Relaxed structures: Fd-3m LaNi2(100) on Fm-3m Cu(100)

1 cell of LaNi2(100) on 4 of Cu(100), with [01-1] along [011]; the film is strained by −1.9% and −1.9% in the plane and +2.8% along its normal. The learned potential PET-MAD placed the film on the substrate, for up to three pairs of terminations. DFT then relaxed up to 6 Å on each side of the interface, with the rest of the substrate held and the rest of the film rigid, and the same atoms of each slab alone.

The interface (28 Cu, 7 La and 14 Ni atoms), relaxed in r2SCAN+rVV10:
49
Lattice="5.0479 0 0 0 5.0479 0 0 0 38.4" pbc="T T F"
Cu 0 2.523 7.059
Cu 2.524 2.523 7.059
Cu 0 5.047 7.059
Cu 2.524 5.047 7.059
Cu 1.261 1.261 8.777
Cu 3.785 1.261 8.777
Cu 1.261 3.784 8.777
Cu 3.785 3.784 8.777
Cu 0.001 0.001 10.554
Cu 2.525 0.001 10.554
Cu 0.001 2.525 10.554
Cu 2.525 2.525 10.554
Cu 1.262 1.262 12.308
Cu 3.786 1.262 12.308
Cu 1.262 3.786 12.308
Cu 3.786 3.786 12.308
Cu 0 0.001 14.086
Cu 2.524 0.01 14.062
Cu 0 2.524 14.086
Cu 2.524 2.515 14.062
Cu 1.299 3.787 15.826
Cu 3.75 3.787 15.826
Cu 1.276 1.263 15.871
Cu 3.773 1.263 15.871
Cu 0.001 2.579 17.54
Cu 0 4.995 17.539
Cu 2.525 0.025 17.687
Cu 2.525 2.502 17.688
Ni 1.307 3.788 19.403
Ni 3.744 3.788 19.403
La 0.005 1.262 19.99
Ni 2.526 0.034 21.164
Ni 2.526 2.5 21.164
La 0.001 3.786 22.005
Ni 1.259 1.269 22.981
Ni 3.792 1.269 22.981
La 2.525 3.799 23.869
Ni 0.002 0.012 24.816
Ni 0.001 2.535 24.814
La 2.525 1.273 25.75
Ni 1.252 3.798 26.676
Ni 3.784 3.798 26.679
La 0.002 1.277 27.581
Ni 2.52 2.574 28.552
Ni 2.52 5.026 28.553
La 5.044 3.798 29.466
Ni 1.288 1.275 30.276
Ni 3.751 1.276 30.27
La 2.526 3.804 31.401

The strained slab of Fd-3m LaNi2(100) alone (7 La and 14 Ni atoms), relaxed in r2SCAN+rVV10:
21
Lattice="5.0479 0 0 0 5.0479 0 0 0 25.6" pbc="T T F"
La 0.035 1.281 6.831
Ni 1.279 3.803 6.896
Ni 3.755 3.806 6.895
Ni 2.525 0.091 8.477
Ni 2.526 2.471 8.477
La 5.042 3.804 9.278
Ni 1.253 1.282 10.262
Ni 3.799 1.282 10.264
La 2.52 3.807 11.186
Ni 0.004 0.022 12.114
Ni 0.002 2.545 12.112
La 2.527 1.283 13.048
Ni 1.254 3.808 13.973
Ni 3.785 3.808 13.977
La 0.003 1.287 14.879
Ni 2.522 2.584 15.849
Ni 2.522 5.036 15.85
La 5.046 3.808 16.764
Ni 1.29 1.285 17.573
Ni 3.753 1.286 17.567
La 2.527 3.814 18.699

The interface (28 Cu, 7 La and 14 Ni atoms), relaxed in r2SCAN+rVV10:
49
Lattice="5.0479 0 0 0 5.0479 0 0 0 38.4" pbc="T T F"
Cu 0 2.523 6.554
Cu 2.524 2.523 6.554
Cu 0 5.047 6.554
Cu 2.524 5.047 6.554
Cu 1.261 1.261 8.272
Cu 3.785 1.261 8.272
Cu 1.261 3.784 8.272
Cu 3.785 3.784 8.272
Cu 0.001 0.001 10.05
Cu 2.525 0.001 10.05
Cu 0.001 2.525 10.05
Cu 2.525 2.525 10.05
Cu 1.262 1.262 11.803
Cu 3.786 1.262 11.803
Cu 1.262 3.786 11.803
Cu 3.786 3.786 11.803
Cu 0.001 0.002 13.592
Cu 2.531 0.009 13.57
Cu 0.001 2.523 13.592
Cu 2.531 2.514 13.569
Cu 1.307 3.784 15.328
Cu 1.288 1.262 15.382
Cu 3.775 1.262 15.396
Cu 3.757 3.785 15.359
Cu 0.021 2.578 17.048
Cu 0.022 4.993 17.046
Cu 2.525 2.524 17.227
Cu 2.526 5.045 17.226
Ni 1.205 3.783 18.921
La 4.634 1.257 19.436
Ni 1.989 0.05 20.744
Ni 1.99 2.469 20.745
La 4.439 3.779 21.466
Ni 0.755 1.258 22.5
Ni 3.334 1.258 22.469
La 1.976 3.785 23.401
Ni 4.551 2.52 24.304
Ni 4.552 5.042 24.302
La 2.065 1.256 25.255
Ni 0.777 3.782 26.163
Ni 3.347 3.783 26.163
La 4.59 1.264 27.154
Ni 2.065 2.585 27.926
Ni 2.064 4.974 27.937
Ni 0.863 1.266 29.579
Ni 3.262 1.273 29.586
La 4.577 3.809 29.633
Ni 4.595 1.445 31.527
La 2.045 1.107 32.006

The strained slab of Fd-3m LaNi2(100) alone (7 La and 14 Ni atoms), relaxed in r2SCAN+rVV10:
21
Lattice="5.0479 0 0 0 5.0479 0 0 0 26.88" pbc="T T F"
La 2.167 1.248 6.557
Ni 1.96 3.767 7.149
La 4.617 3.767 8.979
Ni 2.115 0.053 9.075
Ni 2.114 2.433 9.074
Ni 0.785 1.242 10.731
Ni 3.456 1.242 10.725
La 2.118 3.763 11.546
Ni 4.64 2.529 12.508
Ni 4.64 5.004 12.507
La 2.117 1.239 13.444
Ni 0.829 3.765 14.351
Ni 3.399 3.766 14.351
La 4.643 1.247 15.343
Ni 2.118 2.568 16.115
Ni 2.117 4.957 16.126
Ni 0.916 1.249 17.768
Ni 3.315 1.255 17.775
La 4.63 3.791 17.822
Ni 4.647 1.427 19.716
La 2.097 1.089 20.195

The interface (28 Cu, 7 La and 14 Ni atoms), relaxed in r2SCAN+rVV10:
49
Lattice="5.0479 0 0 0 5.0479 0 0 0 38.4" pbc="T T F"
Cu 0 2.523 7.307
Cu 2.524 2.523 7.307
Cu 0 5.047 7.307
Cu 2.524 5.047 7.307
Cu 1.261 1.261 9.025
Cu 3.785 1.261 9.025
Cu 1.261 3.784 9.025
Cu 3.785 3.784 9.025
Cu 0.001 0.001 10.803
Cu 2.525 0.001 10.803
Cu 0.001 2.525 10.803
Cu 2.525 2.525 10.803
Cu 1.262 1.262 12.557
Cu 3.786 1.262 12.557
Cu 1.262 3.786 12.557
Cu 3.786 3.786 12.557
Cu 2.522 0.007 14.333
Cu 5.047 0.01 14.288
Cu 5.046 2.507 14.313
Cu 2.522 2.508 14.37
Cu 1.185 3.818 16.061
Cu 3.854 3.82 16.058
Cu 1.191 1.207 16.154
Cu 3.849 1.208 16.151
Cu 2.522 2.55 17.494
Cu 2.517 4.86 17.862
Cu 5.035 0.198 18.242
Cu 5.035 2.805 18.197
La 2.493 1.683 19.833
Ni 1.234 4.09 20.248
Ni 3.766 4.09 20.243
La 5.018 1.417 21.399
Ni 2.496 0.222 22.268
Ni 2.496 2.801 22.307
La 5.019 3.965 23.125
Ni 1.233 1.47 24.115
Ni 3.757 1.47 24.115
La 2.495 4.009 25.025
Ni 5.021 0.225 25.961
Ni 5.019 2.748 25.959
La 2.499 1.484 26.902
Ni 1.205 4.007 27.813
Ni 3.781 4.008 27.811
La 5.023 1.486 28.789
Ni 2.498 0.153 29.582
Ni 2.5 2.811 29.581
Ni 1.243 1.479 31.171
Ni 3.75 1.48 31.17
La 5.032 4.01 31.171

The strained slab of Fd-3m LaNi2(100) alone (7 La and 14 Ni atoms), relaxed in r2SCAN+rVV10:
21
Lattice="5.0479 0 0 0 5.0479 0 0 0 25.6" pbc="T T F"
La 2.481 2.284 6.818
Ni 1.235 4.03 8.095
Ni 3.725 4.03 8.095
La 5.005 1.378 8.897
Ni 2.48 0.251 9.832
Ni 2.48 2.687 9.864
La 5.004 3.895 10.814
Ni 1.216 1.428 11.713
Ni 3.748 1.428 11.713
La 2.481 3.985 12.629
Ni 5.006 0.2 13.565
Ni 5.005 2.723 13.563
La 2.484 1.459 14.506
Ni 1.19 3.983 15.417
Ni 3.766 3.983 15.415
La 5.009 1.461 16.393
Ni 2.483 0.129 17.186
Ni 2.485 2.786 17.186
Ni 1.229 1.455 18.775
Ni 3.736 1.456 18.774
La 5.017 3.986 18.775
